Relaxed crystal structures

Lu6Ge4O17 (P2/c), relaxed in HSE06:
{"group": "P2/c", "cell": {"a": 10.897, "b": 6.888, "c": 10.586, "beta": 111.48}, "sites": [["Lu", "4g", 0.0735, 0.16, 0.4268], ["Lu", "4g", 0.3297, 0.4072, 0.6938], ["Lu", "4g", 0.4505, 0.2532, 0.0235], ["Ge", "4g", 0.1173, 0.361, 0.8965], ["Ge", "4g", 0.2762, 0.0761, 0.2287], ["O", "2e", 0, 0.5349, 0.25], ["O", "4g", 0.0562, 0.1571, 0.9502], ["O", "4g", 0.1286, 0.1417, 0.2481], ["O", "4g", 0.1468, 0.4466, 0.51], ["O", "4g", 0.2569, 0.1135, 0.6138], ["O", "4g", 0.2594, 0.3238, 0.8616], ["O", "4g", 0.3418, 0.2746, 0.1692], ["O", "4g", 0.4, 0.0251, 0.3864], ["O", "4g", 0.4865, 0.4248, 0.6136]]}

Bi2Ge3O9 (P63/m), relaxed in HSEsol:
{"group": "P6_3/m", "cell": {"a": 6.944, "c": 9.861}, "sites": [["Bi", "4f", "1/3", "2/3", 0.0255], ["Ge", "6h", 0.292, 0.0741, 0.25], ["O", "6h", 0.0657, 0.8, 0.25], ["O", "12i", 0.0795, 0.6502, 0.6032]]}

TiGeO4 (P-421m), relaxed in HSE06:
{"group": "P-42_1m", "cell": {"a": 4.483, "c": 5.848}, "sites": [["Ti", "2c", 0, 0.5, 0.1262], ["Ge", "2c", 0, 0.5, 0.6213], ["O", "4e", 0.3084, 0.8084, 0.1332], ["O", "4e", 0.3023, 0.8023, 0.6202]]}
